Relaxed point defects in K3DySb2O6 (P-3m1)

Each is one defect in a periodic cell, named by the atoms that it adds and removes. Nearby atoms may have rearranged, and its site needn't be the most stable one. Unless it was free, the lattice is the bulk crystal's, which may come from another functional.

One K vacancy (Dy6K17O36Sb12, charge -1), relaxed in r2SCAN:
71
Lattice="9.0652 5.2338 0 0 10.4676 0 0 0 14.1808" pbc="T T T"
Sb 2.989 1.725 1.258
Sb 0.003 7.021 1.259
Sb 6.083 6.96 1.26
O 3.04 3.439 2.168
O 1.465 6.123 2.164
O 4.578 6.143 2.172
O 6.021 8.673 2.17
O 7.617 11.345 2.171
O 4.505 11.391 2.167
O 7.455 6.179 2.356
O 1.63 11.399 2.362
O 9.064 13.831 2.359
K 0.001 3.472 2.485
K 6.062 3.501 2.487
K 3.006 8.733 2.487
Dy 0.004 0.001 3.529
Dy 3.024 5.236 3.514
Dy 6.045 10.47 3.515
K 3.026 1.747 4.601
K 0.001 6.977 4.599
K 6.044 6.98 4.599
O 0.003 1.804 4.943
O 1.459 4.335 4.871
O 4.582 4.33 4.879
O 7.503 4.338 4.94
O 3.025 7.038 4.875
O 1.56 9.564 4.946
O 4.481 9.571 4.875
O 7.603 9.564 4.879
O 6.048 12.273 4.876
Sb 0.002 3.508 5.842
Sb 6.032 3.483 5.842
Sb 3.038 8.715 5.842
K 0.002 0.001 7.087
K 3.023 5.234 7.086
K 6.045 10.469 7.086
Sb 0.002 6.961 8.329
Sb 6.033 6.985 8.329
Sb 3.038 12.219 8.328
O 1.564 0.902 9.232
O 7.503 6.13 9.235
O 0.006 8.664 9.229
O 3.026 3.429 9.296
O 1.46 6.131 9.296
O 4.582 6.138 9.291
O 6.048 8.663 9.295
O 4.484 11.366 9.293
O 7.606 11.372 9.297
K 0.002 3.491 9.575
K 3.025 8.72 9.573
K 6.043 13.954 9.575
Dy 0.003 10.467 10.646
Dy 3.025 5.233 10.656
Dy 6.046 10.465 10.657
K 0.002 7 11.688
K 6.062 6.966 11.686
K 3.006 12.2 11.687
O 0.001 1.871 11.817
O 1.625 9.533 11.816
O 7.455 14.753 11.817
O 1.464 4.346 12.007
O 4.578 4.326 11.999
O 3.041 7.029 12.002
O 4.501 9.548 12.003
O 7.617 9.588 12.001
O 6.018 12.261 12.006
Sb 0.004 3.448 12.917
Sb 2.989 8.742 12.914
Sb 6.081 13.975 12.913
K 3.029 5.233 14.176
K 6.049 10.467 14.176

One Sb vacancy (Dy6K18O36Sb11, charge -3), relaxed in r2SCAN:
71
Lattice="9.0652 5.2338 0 0 10.4676 0 0 0 14.1808" pbc="T T T"
K 0.002 0.106 0.05
K 2.929 5.18 0.05
K 6.135 10.414 0.053
Sb 2.931 1.801 1.219
Sb 6.138 7.029 1.222
Sb 9.061 12.104 1.222
O 4.574 6.112 1.832
O 4.505 11.372 1.834
O 9.056 13.917 1.832
O 3.096 3.429 2.243
O 7.466 6.068 2.241
O 1.505 6.22 2.233
O 5.948 8.658 2.24
O 1.615 11.289 2.236
O 7.569 11.435 2.248
K 6.041 3.488 2.48
K 3.021 8.724 2.475
K 9.064 8.723 3.426
Dy 3.121 5.299 3.597
Dy 0.007 10.348 3.598
Dy 5.935 10.521 3.6
K 2.695 1.952 4.69
K 6.387 7.157 4.692
K 9.05 11.826 4.692
O 3.507 7.141 4.849
O 4.884 4.67 4.864
O 1.406 9.091 4.856
O 4.147 9.936 4.852
O 5.599 12.364 4.863
O 7.642 14.371 4.856
O 0.022 1.385 4.968
O 1.809 4.562 4.968
O 7.231 9.755 4.972
Sb 6.044 3.489 5.815
Sb 3.022 8.722 5.801
K 3.091 5.275 7
K 0.001 10.387 7
K 5.971 10.507 7.002
Sb 0 6.979 8.333
Sb 6.043 6.977 8.333
Sb 3.024 12.211 8.333
O 1.567 0.906 9.3
O 3.02 3.424 9.3
O 1.456 6.136 9.296
O 4.611 6.15 9.345
O 7.502 6.14 9.296
O 0.001 8.633 9.344
O 6.049 8.657 9.301
O 4.458 11.384 9.342
O 7.615 11.367 9.302
K 0 3.489 9.474
K 6.043 3.489 9.575
K 3.022 8.722 9.574
Dy 0 0 10.624
Dy 3.022 5.233 10.624
Dy 6.044 10.467 10.625
K 3.016 1.748 11.69
K 0 6.971 11.691
K 6.05 6.982 11.691
O 1.442 4.324 11.918
O 9.064 7.056 11.92
O 7.618 9.557 11.928
O 4.578 4.308 11.967
O 7.483 4.348 11.963
O 2.997 7.046 11.963
O 4.484 9.543 11.962
O 1.578 9.582 11.966
O 6.064 12.28 11.964
Sb 0.001 3.489 12.908
Sb 6.043 3.489 12.938
Sb 3.022 8.723 12.936

One Sb vacancy (Dy6K18O36Sb11, charge -2, atomic moments summing to 0.9 μB), loosely relaxed in r2SCAN:
71
Lattice="9.0652 5.2338 0 0 10.4676 0 0 0 14.1808" pbc="T T T"
K 0.001 0.061 0.034
K 2.97 5.202 0.035
K 6.097 10.436 0.034
Sb 2.967 1.778 1.225
Sb 6.101 7.01 1.22
Sb 9.059 12.149 1.223
O 4.581 6.109 1.969
O 4.51 11.378 1.971
O 9.043 13.917 1.971
O 3.061 3.427 2.22
O 7.483 6.101 2.213
O 1.497 6.207 2.204
O 5.967 8.658 2.216
O 1.606 11.305 2.217
O 7.589 11.401 2.225
K 6.043 3.489 2.494
K 3.02 8.723 2.494
K 0.004 3.493 3.137
Dy 3.079 5.278 3.571
Dy 0.004 10.393 3.568
Dy 5.973 10.499 3.566
K 2.77 1.918 4.667
K 6.303 7.102 4.661
K 9.048 11.915 4.666
O 0.014 1.524 4.919
O 1.687 4.507 4.917
O 4.739 4.512 4.884
O 3.328 7.093 4.878
O 1.453 9.282 4.88
O 7.341 9.675 4.923
O 4.286 9.807 4.88
O 5.812 12.309 4.887
O 7.583 14.573 4.883
Sb 3.022 8.726 5.829
Sb 6.044 13.955 5.839
K -0.001 0.017 7.015
K 3.004 5.225 7.011
K 6.056 10.456 7.017
Sb 0.001 6.984 8.333
Sb 6.039 6.974 8.334
Sb 3.028 12.209 8.334
O 1.57 0.906 9.299
O 3.02 3.421 9.3
O 1.454 6.138 9.296
O 4.598 6.141 9.321
O 7.5 6.141 9.297
O 0.001 8.648 9.321
O 6.049 8.655 9.299
O 4.472 11.376 9.318
O 7.617 11.367 9.3
K 0.001 3.489 9.515
K 6.044 3.489 9.581
K 3.022 8.722 9.582
Dy 3.022 5.233 10.627
Dy 0.001 10.467 10.628
Dy 6.044 10.466 10.627
K 3.02 1.745 11.689
K 0.001 6.974 11.69
K 6.047 6.98 11.69
O 0 1.818 11.942
O 1.446 4.326 11.941
O 7.615 9.558 11.948
O 4.582 4.317 11.972
O 7.491 4.34 11.969
O 3.009 7.043 11.971
O 1.572 9.573 11.974
O 4.483 9.553 11.97
O 6.056 12.276 11.969
Sb 0 3.489 12.924
Sb 3.023 8.722 12.936
Sb 6.044 13.955 12.936

One interstitial O atom (Dy6K18O37Sb12, charge -2), loosely relaxed in r2SCAN:
73
Lattice="9.0652 5.2338 0 0 10.4676 0 0 0 14.1808" pbc="T T T"
K 3.133 5.06 0.006
K 0.02 10.465 0.01
K 5.958 10.634 0.007
O 4.553 13.086 0.018
Sb 2.997 12.188 1.184
Sb 6.011 6.954 1.256
Sb 9.034 12.182 1.254
O 1.415 6.091 2.214
O 4.548 6.119 2.214
O 7.456 6.112 2.226
O 6.018 8.629 2.225
O 7.571 11.351 2.216
O 9.062 13.849 2.233
O 2.913 3.364 2.272
O 4.368 11.274 2.268
O 1.512 0.88 2.374
K 5.918 13.877 2.373
K 0.02 3.402 2.511
K 2.965 8.763 2.514
Dy 2.98 5.17 3.526
Dy 5.975 10.449 3.527
Dy 9.047 15.681 3.551
K 2.96 12.168 4.545
K 6.012 6.942 4.589
K 9.022 12.187 4.587
O 1.418 4.321 4.938
O 4.556 4.317 4.899
O 2.99 6.997 4.908
O 4.471 9.508 4.946
O 7.569 9.563 4.913
O 6.009 12.244 4.893
O 8.988 7.017 4.962
O 1.529 9.516 4.959
O 7.476 14.767 4.959
Sb 3.001 8.668 5.878
Sb 9.014 8.718 5.877
Sb 5.997 13.921 5.854
K 3.048 5.215 7.096
K 0.021 10.463 7.097
K 6.053 10.484 7.098
Sb 0.076 6.976 8.318
Sb 6.093 7.028 8.318
Sb 3.095 12.24 8.339
O 7.586 6.203 9.224
O 0.104 8.678 9.23
O 1.624 11.387 9.238
O 3.073 3.453 9.294
O 1.53 6.143 9.28
O 4.64 6.171 9.264
O 6.09 8.701 9.285
O 4.543 11.392 9.299
O 7.68 11.374 9.268
K 0.072 3.502 9.607
K 3.078 8.759 9.607
K 6.121 13.99 9.645
Dy 0.046 10.481 10.643
Dy 3.115 5.246 10.667
Dy 6.112 10.522 10.67
K 6.126 6.925 11.685
K 0.005 7.056 11.684
K 3.19 12.301 11.82
O 7.558 14.825 11.797
O 4.709 4.4 11.928
O 6.182 12.326 11.931
O 0.04 1.839 11.968
O 1.512 4.349 11.976
O 3.088 7.063 11.973
O 1.62 9.557 11.972
O 4.53 9.589 11.979
O 7.667 9.585 11.983
Sb 0.058 3.51 12.942
Sb 3.08 8.739 12.941
Sb 6.1 13.976 13.01

One interstitial K atom (Dy6K19O36Sb12, charge +1), loosely relaxed in r2SCAN:
73
Lattice="9.0652 5.2338 0 0 10.4676 0 0 0 14.1808" pbc="T T T"
K 0.004 10.43 -0.001
K 4.298 4.397 0.404
Sb 2.881 1.696 1.329
Sb 5.969 7.053 1.323
Sb 8.843 12.301 1.382
O 1.435 0.832 2.239
O 2.773 3.443 2.212
O 4.441 6.198 2.199
O 5.903 8.733 2.244
O 7.383 6.219 2.329
O 1.273 6.258 2.333
O 4.354 11.449 2.345
O 7.413 11.412 2.285
O 8.79 13.979 2.289
K 8.959 8.743 2.577
K 2.936 8.757 2.581
K 6.058 13.889 2.725
Dy 2.885 5.269 3.618
Dy 8.951 5.271 3.653
Dy 5.92 10.477 3.656
K 2.918 1.763 4.669
K 5.932 6.999 4.66
K 8.963 12.228 4.701
O 4.492 4.293 4.87
O 1.474 9.515 4.91
O 7.518 9.524 4.922
O 0.004 1.824 4.973
O 1.363 4.388 4.967
O 7.396 4.372 5.01
O 2.996 7.031 4.961
O 4.382 9.575 4.984
O 6.015 12.283 5.007
Sb 5.925 3.517 5.929
Sb 2.924 8.713 5.911
Sb 8.988 8.744 5.911
K 3.051 5.189 7.126
K 0.036 10.433 7.104
K 6.065 10.415 7.106
Sb 0.163 6.875 8.303
Sb 6.137 6.862 8.314
Sb 3.159 12.171 8.312
O 0.059 8.571 9.231
O 6.039 8.557 9.229
O 1.735 11.242 9.224
O 7.791 11.192 9.218
O 3.069 3.351 9.324
O 4.755 5.958 9.321
O 1.631 6.118 9.327
O 7.662 6.143 9.26
O 4.637 11.368 9.264
K 6.178 13.862 9.516
K 0.137 3.4 9.567
K 3.144 8.634 9.563
Dy 6.181 10.342 10.543
Dy 0.165 10.4 10.549
Dy 3.179 5.134 10.651
K 0.122 6.917 11.554
K 6.19 6.88 11.647
K 3.145 12.123 11.648
O 6.384 12.129 11.833
O 1.66 9.43 11.934
O 7.671 9.366 11.93
O 4.573 9.606 11.947
O 7.668 14.77 11.855
O 0.214 1.702 11.952
O 4.753 4.115 12.006
O 1.535 4.316 12.011
O 3.25 6.977 12.009
Sb 6.349 13.769 12.793
Sb 0.082 3.369 12.904
Sb 3.164 8.713 12.9
K 2.091 5.829 14.051
K 6.072 10.431 14.17

One interstitial Dy atom (Dy7K18O36Sb12, charge +3), loosely relaxed in r2SCAN:
73
Lattice="9.0652 5.2338 0 0 10.4676 0 0 0 14.1808" pbc="T T T"
K 3.043 5.305 0.079
K 9.046 5.305 0.08
Dy 6.044 10.715 0.125
Sb 2.948 1.846 1.208
Sb 0.065 7.076 1.212
Sb 6.041 6.856 1.365
O 6.047 8.853 1.471
O 4.622 11.395 1.75
O 7.46 11.392 1.763
O 3.128 3.457 2.258
O 1.365 6.136 2.288
O 1.653 11.372 2.288
O 8.957 13.923 2.259
K 0.067 3.508 2.504
O 4.557 6.391 2.477
O 7.525 6.385 2.476
K 2.945 8.742 2.503
K 6.042 3.53 2.551
Dy 6.041 10.481 3.485
Dy 0.018 0.034 3.652
Dy 2.999 5.268 3.652
K 2.951 1.816 4.651
K 0.066 7.049 4.651
O 4.485 9.532 4.66
O 7.596 9.538 4.668
O 6.04 12.259 4.727
K 6.042 6.897 4.783
O 1.439 4.338 4.938
O 1.581 9.573 4.939
O 0.047 1.806 5.028
O 4.581 4.326 4.956
O 2.967 7.04 5.031
O 7.504 14.793 4.96
Sb 3.1 8.788 5.825
Sb 8.985 8.788 5.823
Sb 6.041 13.882 5.825
K 2.972 5.231 7.115
K 0.052 10.468 7.115
K 6.043 10.533 7.064
Sb 6.046 7.226 8.411
Sb 3.071 12.235 8.451
Sb 9.02 12.236 8.453
O 4.563 6.169 9.109
O 7.528 6.17 9.112
O 3.036 3.479 9.347
O 9.06 13.95 9.343
O 1.575 0.987 9.384
O 1.453 6.219 9.38
O 4.499 11.421 9.52
O 7.592 11.425 9.523
K 6.045 13.882 9.478
K 0.043 3.5 9.602
K 2.986 8.733 9.6
O 6.046 8.6 9.83
Dy 0.034 0.055 10.634
Dy 2.992 5.288 10.633
Dy 6.046 10.58 10.788
K 6.044 6.014 11.132
K 3.013 1.826 11.785
K 0.015 7.062 11.783
O 1.394 4.457 11.943
O 1.633 9.686 11.942
O 4.551 4.181 12.021
O 3.332 7.21 11.98
O 8.757 7.212 11.983
O 7.537 14.647 12.017
O 6.042 12.17 12.513
O 4.504 9.928 12.652
O 7.589 9.931 12.66
K 6.049 7.978 12.753
Sb 0.108 3.56 13.064
Sb 6.045 3.556 13.105
Sb 2.922 8.793 13.062

One interstitial Dy atom (Dy7K18O36Sb12, charge +2, atomic moments summing to 0.5 μB), loosely relaxed in r2SCAN:
73
Lattice="9.0652 5.2338 0 0 10.4676 0 0 0 14.1808" pbc="T T T"
K 3.083 5.315 0.068
K 9.004 5.262 0.078
Dy 6.105 10.836 0.113
Sb 2.956 1.859 1.207
Sb 0.036 7.081 1.184
Sb 6.057 6.938 1.348
O 6.004 8.934 1.558
O 4.661 11.476 1.751
O 7.551 11.264 1.865
O 3.096 3.471 2.263
O 1.378 6.172 2.289
O 1.676 11.357 2.285
O 8.966 13.923 2.271
O 4.572 6.39 2.436
K 0.061 3.558 2.509
K 6.047 3.565 2.505
O 7.519 6.394 2.47
K 2.939 8.732 2.497
Dy 6.049 10.478 3.468
Dy 0.018 0.041 3.634
Dy 2.992 5.299 3.617
K 2.96 1.832 4.626
K 0.049 7.05 4.613
O 7.575 9.536 4.724
O 4.475 9.559 4.683
O 6.04 12.281 4.719
K 6.039 6.913 4.767
O 1.433 4.361 4.93
O 4.581 4.354 4.943
O 0.057 1.816 5.024
O 7.503 4.348 4.958
O 2.97 7.057 5.02
O 1.568 9.59 4.952
Sb 3.089 8.799 5.83
Sb 9 8.79 5.837
Sb 6.036 13.901 5.813
K 6.041 10.53 7.014
K 2.98 5.24 7.109
K 0.028 10.465 7.121
Sb 6.051 7.218 8.446
Sb 3.045 12.209 8.428
Sb 9.024 12.218 8.456
O 4.567 6.148 9.115
O 7.528 6.155 9.147
O 3.015 3.459 9.308
O 0.005 8.702 9.34
O 1.56 0.962 9.379
O 1.458 6.198 9.377
O 4.485 11.382 9.469
O 7.594 11.407 9.524
K 6.028 13.847 9.524
K 0.043 3.489 9.634
K 2.977 8.71 9.623
O 6.042 8.567 9.883
Dy 0.026 0.027 10.66
Dy 3.009 5.244 10.652
Dy 6.023 10.593 10.784
K 6.021 5.958 11.176
K 3.029 1.806 11.781
K 0.01 7.061 11.807
O 1.391 4.436 11.932
O 1.644 9.663 11.949
O 4.534 4.109 11.958
O 3.347 7.193 11.985
O 8.771 7.207 12.013
O 7.553 14.611 11.998
O 5.906 12.175 12.393
K 6.082 8.006 12.686
O 4.511 9.922 12.676
O 7.614 9.965 12.683
Sb 6.066 3.537 13.148
Sb 0.119 3.568 13.088
Sb 2.937 8.774 13.078

One interstitial Sb atom (Dy6K18O36Sb13, charge +3), loosely relaxed in r2SCAN:
73
Lattice="9.0652 5.2338 0 0 10.4676 0 0 0 14.1808" pbc="T T T"
Sb 2.992 1.837 1.14
Sb 0.025 7.076 1.145
Sb 6.005 7.057 1.15
O 3.027 3.491 2.072
O 1.461 6.179 2.075
O 4.574 6.192 2.122
O 7.477 6.184 2.071
O 7.622 11.466 2.106
O 0.086 8.725 2.175
O 6.008 8.714 2.176
K 3.015 8.604 2.262
K 0.004 3.587 2.389
K 6.009 3.6 2.389
O 4.288 11.44 2.385
O 1.745 11.456 2.441
Dy 2.996 5.327 3.42
Dy 8.887 5.297 3.446
Dy 6.201 10.532 3.42
Sb 3.066 11.583 4.098
K 6.048 7.012 4.508
K 9.038 12.236 4.508
O 4.266 9.944 4.631
O 1.302 4.516 4.741
O 8.942 7.146 4.707
O 2.938 7.287 4.689
O 1.719 10.026 4.74
O 5.854 12.378 4.686
O 4.66 4.59 4.827
O 7.582 14.745 4.837
O 7.456 9.639 4.915
Sb 6.045 3.533 5.731
Sb 8.973 8.781 5.733
Sb 2.994 8.891 5.718
K 2.955 3.433 6.354
K 9.038 5.22 7.164
K 3.084 6.056 7.176
K 6.06 10.465 7.194
Sb 6.113 6.879 8.346
Sb 9.044 12.106 8.334
Sb 3.054 11.858 8.453
O 3.043 3.249 9.058
O 1.481 6.032 9.228
O 4.625 6.033 9.258
O 7.551 6.026 9.291
O 6.101 8.56 9.278
O 7.616 11.248 9.297
O 9.057 13.788 9.268
O 1.572 11.174 9.432
O 4.522 11.18 9.456
K 0.034 3.333 9.589
K 6.055 13.797 9.587
K 3.041 8.586 9.683
Dy 3.043 5.05 10.556
Dy 6.115 10.297 10.703
Dy 9.044 15.533 10.69
K 0.028 6.83 11.66
K 6.056 6.828 11.666
K 3.036 12.025 11.702
O 1.512 4.142 11.905
O 4.565 4.134 11.906
O 3.036 6.882 11.9
O 0.002 1.646 12.022
O 1.566 9.409 12.03
O 4.518 9.403 12.033
O 6.084 12.113 12.03
O 7.477 14.667 12.034
O 7.669 9.432 12.06
Sb 0.09 3.339 12.932
Sb 3.039 8.53 12.918
Sb 5.999 13.813 12.927
K 3.037 5.212 14.036
K 6.115 10.375 14.084
K 9.011 15.606 14.079

One interstitial Sb atom (Dy6K18O36Sb13, charge +2, atomic moments summing to 0.5 μB), loosely relaxed in r2SCAN:
73
Lattice="9.0652 5.2338 0 0 10.4676 0 0 0 14.1808" pbc="T T T"
Sb 3.001 1.848 1.115
Sb 0.005 7.072 1.15
Sb 6.016 7.064 1.15
O 3.03 3.515 2.038
O 1.449 6.176 2.07
O 4.574 6.2 2.103
O 7.485 6.184 2.062
O 7.598 11.47 2.104
O 0.066 8.727 2.164
O 6.03 8.72 2.17
K 3.01 8.6 2.297
K 0.009 3.58 2.397
K 5.996 3.585 2.406
O 1.733 11.449 2.401
O 4.284 11.426 2.363
Dy 3.001 5.329 3.417
Dy 8.898 5.304 3.455
Dy 6.179 10.541 3.451
Sb 3.028 11.495 4.088
K 0.016 7.033 4.532
K 5.989 7.057 4.531
O 4.245 9.927 4.613
O 1.298 4.506 4.736
O 8.918 7.145 4.722
O 2.96 7.221 4.671
O 1.741 9.989 4.686
O 5.981 12.375 4.736
O 4.691 4.563 4.799
O 7.452 9.629 4.924
O 7.613 14.77 4.862
Sb 6.082 3.55 5.748
Sb 8.97 8.783 5.741
Sb 2.992 8.788 5.805
K 2.981 3.355 6.251
K 0.021 10.424 7.147
K 3.072 5.963 7.175
K 6.018 10.44 7.165
Sb 6.115 6.885 8.341
Sb 9.034 12.112 8.332
Sb 3.046 11.875 8.456
O 3.04 3.283 9.022
O 1.471 6.046 9.243
O 4.628 6.043 9.267
O 7.553 6.027 9.297
O 6.112 8.554 9.304
O 7.612 11.243 9.305
O 9.032 13.782 9.299
O 1.576 11.205 9.464
O 4.516 11.216 9.47
K 0.022 3.349 9.587
K 6.061 13.815 9.588
K 3.039 8.589 9.65
Dy 3.039 5.067 10.55
Dy 6.111 10.311 10.697
Dy 9.039 15.543 10.689
K 0.022 6.841 11.656
K 6.06 6.843 11.66
K 3.036 12.033 11.716
O 1.511 4.148 11.901
O 4.558 4.141 11.906
O 3.035 6.891 11.897
O 9.057 6.895 12.027
O 1.562 9.413 12.034
O 4.511 9.413 12.031
O 6.094 12.131 12.031
O 7.468 14.696 12.039
O 7.666 9.451 12.053
Sb 0.082 3.357 12.933
Sb 3.037 8.537 12.919
Sb 5.997 13.83 12.932
K 3.032 5.221 14.04
K 6.093 10.389 14.1
K 9.028 15.621 14.095

O in place of one K atom (Dy6K17O37Sb12, charge +1), loosely relaxed in r2SCAN:
72
Lattice="9.0652 5.2338 0 0 10.4676 0 0 0 14.1808" pbc="T T T"
K 3.031 5.184 -0.001
Sb 5.966 6.966 1.297
Sb 8.97 12.258 1.287
Sb 2.723 1.862 1.455
O 4.251 11.247 1.669
O 1.309 6.024 2.175
O 4.406 6.242 2.181
O 5.979 8.69 2.178
O 7.455 11.415 2.161
O 3.158 3.467 2.311
O 1.376 1.041 2.432
O 7.279 6.113 2.405
O 9.026 13.833 2.387
K 5.988 3.547 2.479
K 2.88 8.736 2.457
K 8.863 8.756 2.532
Dy 5.93 10.482 3.5
Dy 8.886 5.209 3.617
Dy 2.911 5.315 3.591
K 5.917 7.004 4.642
K 8.96 12.228 4.63
O 5.777 12.316 4.749
K 2.829 1.782 4.757
O 4.338 9.616 4.784
O 7.477 9.64 4.845
O 1.351 4.31 4.883
O 4.501 4.459 4.942
O 2.857 7.095 4.899
O 8.88 7.059 4.976
O 1.46 9.643 4.969
O 7.41 14.728 4.994
Sb 5.881 3.449 5.84
Sb 2.943 8.781 5.839
Sb 8.917 8.778 5.843
K 2.987 5.232 7.1
K 6.004 10.436 7.096
K 9.019 15.653 7.098
Sb 0.041 6.843 8.344
Sb 6.109 6.928 8.344
Sb 3.111 12.126 8.366
O 7.586 6.095 9.249
O 1.637 11.24 9.222
O 9.049 13.801 9.193
O 3.029 3.343 9.303
O 4.665 6.036 9.268
O 1.542 6.099 9.304
O 6.109 8.585 9.34
O 4.579 11.305 9.337
O 7.706 11.209 9.358
K 0.077 3.387 9.492
K 3.102 8.633 9.546
K 6.103 13.866 9.56
Dy 3.137 5.178 10.622
Dy 0.067 10.3 10.595
Dy 6.108 10.377 10.683
K 0.072 6.924 11.707
K 6.143 6.851 11.714
K 3.14 12.063 11.692
O 0.135 1.733 11.757
O 1.666 9.358 11.774
O 7.496 14.716 11.817
O 1.456 4.426 11.947
O 4.612 4.173 11.965
O 3.197 6.928 12.007
O 4.542 9.506 12.004
O 6.151 12.165 12.017
O 7.666 9.371 12.212
Sb 0.234 3.277 12.802
Sb 3.051 8.642 12.891
Sb 6.138 13.895 12.896
O 1.956 2.486 13.983
K 6.075 10.393 14.152

O in place of one K atom (Dy6K17O37Sb12, charge -1), loosely relaxed in r2SCAN:
72
Lattice="9.0652 5.2338 0 0 10.4676 0 0 0 14.1808" pbc="T T T"
K 2.878 5.099 0.023
K 5.979 10.445 0.071
O 0.632 3.414 0.22
Sb 6.06 6.911 1.279
Sb 2.948 12.16 1.285
Sb 9.046 12.18 1.29
O 4.521 6.085 2.118
O 5.97 8.604 2.227
O 4.468 11.32 2.195
O 7.582 11.299 2.208
O 3.072 3.362 2.264
O 1.443 6.122 2.254
O 9.008 13.79 2.342
O 7.384 6.086 2.399
O 1.614 11.326 2.389
K 2.969 8.693 2.5
K 6.029 13.918 2.499
K 8.991 8.658 2.609
Dy 3.011 5.184 3.523
Dy 6.005 10.424 3.538
Dy 9.043 15.647 3.524
K 6.016 6.932 4.611
K 3.014 12.166 4.6
K 9.043 12.168 4.605
O 1.452 4.3 4.93
O 4.596 4.314 4.904
O 3.062 6.989 4.905
O 7.573 9.52 4.94
O 4.455 9.553 4.932
O 6.024 12.225 4.907
O 9.052 6.981 4.974
O 1.529 9.477 4.95
O 7.513 14.737 4.984
Sb 3.015 8.665 5.865
Sb 9.052 8.687 5.869
Sb 6.023 13.903 5.868
K 3.055 5.189 7.043
K 0.02 10.402 7.06
K 6.051 10.423 7.081
Sb 6.082 6.973 8.308
Sb 3.059 12.149 8.312
Sb 9.053 12.131 8.308
O 1.53 6.125 9.176
O 7.545 6.074 9.177
O 0.002 8.594 9.224
O 1.581 11.328 9.242
O 3.069 3.372 9.253
O 4.642 6.093 9.251
O 4.502 11.297 9.293
K 0.056 3.416 9.409
O 6.122 8.601 9.358
O 7.676 11.267 9.37
K 6.04 13.911 9.547
K 3.028 8.676 9.554
Dy 3.075 5.221 10.563
Dy 9.06 15.607 10.595
Dy 6.028 10.428 10.664
O 1.367 4.4 11.72
K 6.037 6.896 11.7
K 0.008 6.996 11.685
K 3.04 12.119 11.693
O 9.002 7.031 11.77
O 1.602 9.479 11.807
O 7.413 14.734 11.781
O 3.043 6.99 11.935
O 4.526 4.259 11.979
O 4.473 9.522 11.989
O 6.007 12.231 11.979
O 7.504 9.549 12.219
Sb 0.049 3.441 12.662
Sb 2.976 8.678 12.895
Sb 6.053 13.944 12.896

O in place of one K atom (Dy6K17O37Sb12, charge -3), loosely relaxed in r2SCAN:
72
Lattice="9.0652 5.2338 0 0 10.4676 0 0 0 14.1808" pbc="T T T"
K 3.057 5.199 0.006
O 7.501 7.993 0.03
K 6.129 10.315 0.001
Sb 6.071 6.918 1.155
Sb 2.973 12.121 1.257
Sb 9.036 12.168 1.271
O 2.994 3.348 2.198
O 1.438 6.078 2.199
O 7.595 11.267 2.204
O 4.497 11.351 2.181
O 4.55 6.048 2.348
O 7.408 6.103 2.337
O 5.865 8.559 2.256
K 8.961 8.579 2.347
O 1.625 11.284 2.345
O 9.016 13.761 2.348
K 6.024 3.512 2.487
K 3.033 8.601 2.493
Dy 3.015 5.168 3.519
Dy 6.005 10.36 3.498
Dy 9.011 15.651 3.479
K 5.986 6.898 4.53
K 9.045 12.134 4.589
K 2.996 12.156 4.588
O 0.007 1.729 4.923
O 4.541 4.218 4.945
O 1.43 4.277 4.948
O 2.985 6.975 4.945
O 1.505 9.488 4.945
O 7.568 9.478 4.883
O 4.424 9.551 4.924
O 6.047 12.184 4.912
O 7.479 14.732 4.943
Sb 9.025 8.652 5.85
Sb 2.983 8.672 5.87
Sb 6.028 13.864 5.867
K 3.047 5.195 7.087
K 0.014 10.442 7.085
K 6.075 10.414 7.088
Sb 0.056 6.989 8.3
Sb 6.12 6.986 8.328
Sb 3.104 12.183 8.309
O 3.135 3.414 9.231
O 4.655 6.117 9.229
O 7.575 6.109 9.236
O 1.552 6.17 9.21
O 0.066 8.676 9.23
O 1.636 11.351 9.242
O 6.123 8.651 9.311
O 4.558 11.335 9.261
O 7.666 11.387 9.267
K 0.081 3.506 9.641
K 3.094 8.705 9.585
K 6.095 13.96 9.586
Dy 3.077 5.216 10.653
Dy 0.061 10.493 10.692
Dy 6.149 10.453 10.682
K 3.019 1.773 11.689
K 0.09 6.913 11.681
O 0.062 1.874 11.837
O 1.515 4.35 11.8
K 6.24 7.029 11.842
O 1.682 9.521 11.829
O 7.51 14.734 11.822
O 7.755 9.656 11.943
O 4.627 4.289 11.997
O 3.095 7.035 11.972
O 4.552 9.55 11.98
O 6.061 12.256 11.99
Sb 3.062 8.728 12.912
Sb 6.135 13.959 12.919
Sb 0.052 3.447 13.01
